Relaxed surfaces of ZnBe4Se5 (R3m)

Miller indices refer to the conventional cell with roughly a = 3.7 Å, c = 91.5 Å. A slab's termination, or an adsorbate's site, needn't be the most stable one. Unless it was free, the lattice is the bulk crystal's, which may come from another functional.

A (11-20) slab (48 Be, 60 Se and 12 Zn atoms), relaxed in r2SCAN:
120
Lattice="6.4442 0 0 2.1481 30.5146 0 0 0 23.2415" pbc="T T F"
Se 6.405 2.457 6.335
Se 6.364 29.441 6.409
Se 2.232 5.875 6.892
Se 4.238 26.576 6.919
Zn 6.166 0.161 6.992
Se 4.387 8.775 6.971
Se 6.512 11.734 6.984
Se 2.185 14.708 6.986
Se 4.3 17.69 6.987
Se 6.415 20.67 6.987
Se 2.096 23.638 6.973
Zn 1.931 3.523 7.119
Be 6.161 27.489 7.34
Be 4.149 6.699 7.48
Be 6.28 9.662 7.521
Be 1.956 12.634 7.524
Be 4.072 15.615 7.524
Be 6.187 18.596 7.523
Be 1.861 21.57 7.521
Be 3.994 24.524 7.502
Zn 5.516 3.246 8.461
Zn 5.45 30.377 8.453
Se 3.303 2.315 8.637
Se 3.196 29.57 8.649
Be 3.203 27.334 8.744
Se 5.52 5.699 8.837
Be 1.215 6.457 8.79
Be 3.349 9.442 8.83
Be 5.472 12.426 8.833
Be 1.146 15.412 8.832
Be 3.263 18.397 8.833
Be 5.384 21.38 8.835
Be 7.507 24.37 8.81
Se 7.496 26.619 8.842
Se 1.21 8.7 8.898
Se 3.337 11.682 8.902
Se 5.456 14.667 8.9
Se 7.574 17.652 8.9
Se 3.248 20.637 8.902
Se 5.373 23.618 8.904
Se 6.51 2.383 10.546
Se 6.411 29.579 10.573
Zn 2.307 3.252 10.674
Se 2.289 5.71 10.672
Be 4.437 6.421 10.723
Se 4.423 8.682 10.693
Be 6.563 9.431 10.739
Se 6.541 11.682 10.701
Be 2.238 12.427 10.736
Se 2.217 14.675 10.7
Be 4.359 15.415 10.735
Se 4.337 17.662 10.7
Be 6.479 18.403 10.736
Se 6.457 20.652 10.703
Be 2.153 21.399 10.734
Se 2.13 23.652 10.695
Be 4.273 24.394 10.731
Se 4.254 26.647 10.679
Be 6.415 27.355 10.705
Zn 2.202 30.472 10.669
Be 1.215 6.421 12.519
Se 1.2 8.682 12.548
Be 3.34 9.431 12.502
Se 3.319 11.682 12.54
Be 5.46 12.427 12.505
Se 5.439 14.675 12.542
Be 1.137 15.415 12.507
Se 7.559 17.662 12.542
Be 3.257 18.403 12.506
Se 3.235 20.652 12.539
Be 5.375 21.399 12.508
Se 5.352 23.652 12.547
Be 7.495 24.394 12.51
Be 3.193 27.355 12.537
Zn 5.529 3.252 12.567
Se 5.511 5.71 12.569
Se 7.476 26.647 12.562
Zn 5.424 30.472 12.573
Se 3.288 2.383 12.696
Se 3.189 29.579 12.669
Se 4.432 8.7 14.343
Se 6.559 11.682 14.339
Se 2.234 14.667 14.341
Se 4.352 17.652 14.342
Se 6.47 20.637 14.34
Se 2.151 23.618 14.337
Se 2.298 5.699 14.405
Be 6.571 9.442 14.411
Be 2.25 12.426 14.409
Be 4.368 15.412 14.41
Be 6.486 18.397 14.409
Be 2.162 21.38 14.407
Be 4.285 24.37 14.431
Se 4.273 26.619 14.399
Be 4.438 6.457 14.451
Be 6.425 27.334 14.497
Se 6.525 2.315 14.604
Se 6.418 29.57 14.592
Zn 2.294 3.246 14.78
Zn 2.227 30.377 14.788
Be 3.058 9.662 15.72
Be 5.178 12.634 15.717
Be 7.294 15.615 15.718
Be 2.965 18.596 15.718
Be 5.083 21.57 15.721
Be 7.216 24.524 15.74
Be 0.927 6.699 15.762
Be 2.938 27.489 15.901
Zn 5.153 3.523 16.122
Zn 2.944 0.161 16.25
Se 5.454 5.875 16.349
Se 1.165 8.775 16.271
Se 3.29 11.734 16.257
Se 5.407 14.708 16.255
Se 7.522 17.69 16.255
Se 3.193 20.67 16.255
Se 5.318 23.638 16.269
Se 7.46 26.576 16.322
Se 3.142 29.441 16.832
Se 3.183 2.457 16.907

A (1 0 -1 40) slab (48 Be, 60 Se and 12 Zn atoms), relaxed in r2SCAN with the first 40 atoms held:
120
Lattice="3.7206 0 0 0 52.6957 0 0 0 23.8902" pbc="T T F"
Se 0 43.987 10.702
Be 1.86 45.279 10.737
Zn 1.86 39.952 10.818
Se 0 49.2 10.781
Be 1.86 50.496 10.81
Se 0 1.72 10.857
Be 1.86 3.016 10.886
Se 0 6.936 10.932
Be 1.86 8.232 10.962
Se 0 12.152 11.008
Be 1.86 13.448 11.037
Se 0 38.49 11.021
Se 0 17.367 11.084
Be 1.86 18.664 11.113
Zn 1.86 34.463 11.127
Se 0 22.583 11.159
Be 1.86 23.88 11.189
Se 0 27.8 11.234
Be 1.86 29.093 11.268
Se 0 33.006 11.323
Se 1.86 46.614 12.568
Be 0 47.906 12.603
Se 1.86 51.827 12.647
Be 0 0.428 12.676
Se 1.86 4.347 12.722
Zn 0 42.579 12.684
Be 0 5.643 12.752
Se 1.86 9.563 12.798
Be 0 10.859 12.828
Se 1.86 14.779 12.874
Be 0 16.075 12.903
Se 1.86 19.994 12.95
Se 1.86 41.117 12.887
Be 0 21.291 12.979
Se 1.86 25.21 13.025
Zn 0 37.09 12.992
Be 0 26.507 13.055
Se 1.86 30.426 13.1
Be 0 31.72 13.134
Se 1.86 35.633 13.189
Se 0 32.646 6.935
Se 0 38.734 6.975
Se 0 43.991 6.992
Se 0 1.73 7.139
Se 0 49.209 7.064
Se 0 6.944 7.215
Se 0 27.273 7.239
Se 0 12.16 7.291
Se 0 17.375 7.366
Se 0 22.572 7.432
Zn 1.86 33.917 7.525
Be 1.86 39.713 7.531
Be 1.86 44.984 7.532
Be 1.86 50.199 7.602
Be 1.86 2.719 7.676
Be 1.86 7.934 7.752
Be 1.86 13.15 7.828
Zn 1.86 28.549 7.796
Be 1.86 18.365 7.904
Be 1.86 23.555 7.976
Be 0 42.721 8.825
Zn 0 37.264 8.91
Se 1.86 41.425 8.861
Se 1.86 46.64 8.933
Be 0 47.936 8.895
Be 0 0.451 8.966
Be 0 5.666 9.042
Se 1.86 35.726 9.039
Se 1.86 51.855 9.004
Se 1.86 4.373 9.079
Be 0 10.882 9.118
Se 1.86 9.588 9.155
Se 1.86 14.804 9.23
Be 0 16.098 9.194
Zn 0 31.759 9.205
Se 1.86 20.017 9.308
Be 0 21.31 9.272
Be 0 26.446 9.317
Se 1.86 25.179 9.417
Se 1.86 30.259 9.406
Se 0 49.286 14.377
Se 0 1.736 14.509
Be 1.86 50.557 14.488
Be 1.86 3.034 14.576
Se 0 6.952 14.584
Be 1.86 8.249 14.651
Se 0 12.167 14.66
Be 1.86 13.464 14.727
Se 0 17.383 14.736
Se 0 43.979 14.687
Be 1.86 18.68 14.801
Se 0 22.6 14.812
Zn 1.86 45.49 14.803
Be 1.86 23.896 14.875
Se 0 27.818 14.888
Be 1.86 29.108 14.955
Se 0 33.045 14.969
Be 1.86 34.335 15.052
Se 0 38.405 15.071
Zn 1.86 39.936 15.134
Be 0 0.05 15.872
Be 0 5.257 15.938
Be 0 10.472 16.013
Be 0 15.687 16.089
Be 0 20.903 16.164
Be 0 26.117 16.24
Zn 0 47.778 16.202
Be 0 31.339 16.317
Be 0 36.655 16.341
Se 1.86 4.251 16.445
Zn 0 42.381 16.415
Se 1.86 51.741 16.381
Se 1.86 9.466 16.52
Se 1.86 14.682 16.596
Se 1.86 19.898 16.671
Se 1.86 25.116 16.748
Se 1.86 30.337 16.821
Se 1.86 35.638 16.85
Se 1.86 46.605 16.969
Se 1.86 41.201 17.195

A (11-23) slab (48 Be, 60 Se and 12 Zn atoms), relaxed in r2SCAN with the first 44 atoms held:
120
Lattice="6.4442 0 0 -1.074 30.5712 0 0 0 24.9331" pbc="T T F"
Se 0 1.958 10.474
Zn 2.148 2.968 10.536
Se 2.148 5.395 10.684
Be 4.296 6.113 10.727
Se 4.296 8.344 10.863
Be 0 9.069 10.908
Se 0 11.297 11.043
Be 2.148 12.022 11.088
Se 2.148 14.25 11.224
Be 4.296 14.975 11.268
Se 4.296 17.203 11.404
Be 0 17.928 11.448
Se 0 20.156 11.584
Be 2.148 20.882 11.628
Se 2.148 23.109 11.764
Be 4.296 23.835 11.808
Se 4.296 26.063 11.944
Be 0 26.784 11.988
Se 0 29.001 12.123
Zn 2.148 30.003 12.184
Se 3.222 1.845 12.331
Zn 5.37 2.855 12.393
Se 5.37 5.282 12.541
Be 1.074 6 12.584
Se 1.074 8.23 12.72
Be 3.222 8.956 12.765
Se 3.222 11.184 12.9
Be 5.37 11.909 12.945
Se 5.37 14.137 13.08
Be 1.074 14.862 13.125
Se 1.074 17.09 13.26
Be 3.222 17.815 13.305
Se 3.222 20.043 13.44
Be 5.37 20.768 13.485
Se 5.37 22.996 13.62
Be 1.074 23.722 13.665
Se 1.074 25.95 13.801
Be 3.222 26.67 13.844
Se 3.222 28.888 13.98
Zn 5.37 29.889 14.041
Se 0 1.732 14.188
Zn 2.148 2.742 14.249
Se 2.148 5.169 14.397
Be 4.296 5.887 14.441
Se 2.14 5.595 6.97
Se 4.282 8.635 7.153
Se -0.021 11.567 7.324
Be 3.909 6.522 7.506
Se 2.119 14.52 7.5
Be -0.267 9.455 7.736
Se 4.265 17.471 7.679
Be 1.869 12.415 7.908
Se -0.034 20.424 7.86
Se 2.108 23.379 8.044
Se -0.111 29.246 7.989
Be 4.014 15.368 8.086
Se 4.245 26.322 8.207
Se 2.978 2.193 8.266
Be -0.284 18.322 8.265
Be 1.859 21.279 8.448
Be 4.004 24.231 8.628
Be 1.151 6.176 8.731
Be -0.291 27.222 8.703
Zn 1.839 30.444 8.651
Se 5.388 5.5 8.849
Zn 5.008 3.142 8.916
Be 3.225 9.171 9.013
Se 1.093 8.432 9.074
Se 3.245 11.402 9.241
Be 5.387 12.124 9.207
Se 5.394 14.353 9.414
Be 1.09 15.08 9.392
Se 1.097 17.307 9.593
Be 3.238 18.035 9.574
Se 3.244 20.262 9.772
Be 5.387 20.993 9.755
Be 1.085 23.973 9.93
Se 5.393 23.219 9.953
Se 1.076 26.217 10.104
Be 3.227 26.948 10.085
Zn -0.997 30.069 10.097
Se 3.208 29.187 10.169
Se 4.325 8.103 14.551
Be 0.028 8.839 14.625
Se 0.026 11.063 14.716
Be 2.17 11.787 14.807
Se 2.172 14.015 14.895
Be 4.315 14.737 14.989
Se 4.319 16.967 15.074
Be 0.017 17.687 15.171
Se 0.021 19.92 15.253
Be 2.165 20.638 15.351
Se 2.169 22.873 15.433
Be 4.308 23.607 15.537
Se 4.291 25.867 15.659
Be 0.781 6.044 15.846
Be 0 26.572 15.75
Be 2.951 8.972 15.98
Se -0.049 28.846 16.004
Se 3.381 1.522 16.084
Zn 2.253 29.555 16.09
Be 5.094 11.914 16.153
Zn 5.561 2.717 16.28
Se 5.348 5.105 16.333
Be 0.792 14.861 16.332
Se 1.049 8.069 16.473
Be 2.936 17.808 16.511
Se 3.197 10.999 16.637
Be 5.076 20.755 16.687
Se 5.34 13.946 16.814
Be 0.772 23.689 16.865
Se 1.04 16.895 16.993
Se 3.183 19.844 17.173
Be 2.916 26.627 17.175
Se 5.32 22.791 17.351
Zn 1.767 1.608 17.637
Se 1.001 25.717 17.551
Zn 4.974 29.767 17.681
Se 3.034 28.552 18.184
Se 6.159 1.487 18.497

A (11-26) slab (48 Be, 60 Se and 12 Zn atoms), relaxed in r2SCAN with the first 51 atoms held:
120
Lattice="6.4442 0 0 2.1481 30.7406 0 0 0 26.572" pbc="T T F"
Se 4.296 7.397 11.021
Be 6.444 8.119 11.109
Be 7.518 23.028 11.053
Se 7.518 25.244 11.323
Se 6.444 10.334 11.379
Be 3.222 25.961 11.41
Be 2.148 11.055 11.467
Se 2.148 13.271 11.737
Se 3.222 28.166 11.679
Be 4.296 13.992 11.825
Zn 5.37 29.162 11.8
Se 3.222 0.822 12.093
Se 4.296 16.208 12.095
Zn 5.37 1.826 12.216
Be 6.444 16.929 12.183
Se 5.37 4.239 12.51
Se 6.444 19.145 12.453
Be 2.148 19.866 12.541
Be 1.074 4.954 12.597
Se 2.148 22.081 12.811
Se 1.074 7.172 12.867
Be 4.296 22.803 12.899
Be 3.222 7.893 12.955
Se 3.222 10.109 13.225
Se 4.296 25.019 13.169
Be 5.37 10.83 13.313
Be 6.444 25.735 13.257
Se 6.444 27.941 13.526
Se 5.37 13.046 13.584
Zn 2.148 28.937 13.647
Be 1.074 13.767 13.672
Se 6.444 0.597 13.94
Se 7.518 15.983 13.942
Be 3.222 16.704 14.03
Zn 2.148 1.601 14.062
Se 3.222 18.919 14.3
Se 2.148 4.014 14.356
Be 4.296 4.729 14.444
Be 5.37 19.641 14.388
Se 4.296 6.947 14.714
Se 5.37 21.856 14.658
Be 7.518 22.578 14.746
Be 6.444 7.668 14.802
Se 7.518 24.794 15.016
Se 6.444 9.884 15.072
Be 3.222 25.51 15.103
Be 2.148 10.605 15.16
Se 2.148 12.821 15.43
Se 3.222 27.715 15.372
Be 4.296 13.542 15.518
Zn 5.37 28.712 15.494
Se 2.199 4.885 7.101
Se 4.277 7.913 7.335
Be 4.026 5.772 7.693
Se 6.419 10.834 7.686
Be 6.164 8.7 7.978
Se 2.116 13.768 8.038
Be 1.867 11.639 8.32
Se 4.261 16.7 8.394
Be 4.012 14.574 8.673
Be 1.005 5.36 8.827
Se 6.406 19.634 8.753
Se 5.378 4.553 8.855
Be 6.157 17.509 9.03
Se 2.1 22.567 9.123
Se 1.093 7.601 9.24
Be 3.229 8.331 9.228
Be 1.857 20.446 9.391
Se 4.234 25.5 9.479
Se 3.244 10.55 9.587
Be 5.383 11.271 9.597
Se 6.276 28.471 9.579
Be 3.997 23.384 9.75
Se 6.232 1.126 9.946
Se 5.392 13.485 9.939
Be 1.088 14.208 9.96
Be 6.131 26.381 10.043
Zn 8.29 29.525 10.236
Se 7.539 16.421 10.296
Be 3.236 17.144 10.319
Zn 1.798 2.124 10.586
Se 2.151 4.465 10.707
Be 4.358 5.159 10.674
Se 3.241 19.355 10.654
Be 5.382 20.081 10.678
Se 5.384 22.291 11.014
Se 4.309 15.756 15.744
Be 0.782 4.803 15.85
Zn 5.47 1.511 15.938
Be 6.455 16.457 15.881
Se 3.281 0.386 16.004
Se 6.457 18.679 16.098
Be 2.922 7.728 16.182
Be 2.157 19.382 16.236
Se 5.339 3.855 16.296
Be 5.06 10.653 16.539
Se 2.157 21.606 16.452
Se 1.026 6.783 16.607
Be 4.295 22.325 16.601
Be 7.204 13.576 16.897
Se 4.272 24.571 16.858
Se 3.164 9.712 16.957
Be 6.437 25.247 16.988
Be 2.92 16.492 17.23
Se 5.305 12.647 17.311
Se 6.408 27.474 17.369
Zn 2.254 28.242 17.533
Be 5.06 19.407 17.578
Se 7.464 15.571 17.666
Se 0.073 0.019 17.831
Be 7.191 22.299 17.93
Se 3.166 18.483 18.014
Zn 2.423 0.168 18.194
Se 5.294 21.396 18.367
Be 2.873 25.184 18.416
Se 7.407 24.273 18.745
Zn 5.07 28.023 19.238
Se 2.99 27.024 19.556
Zn 7.551 30.328 19.848
Se 5.259 30.179 20.359
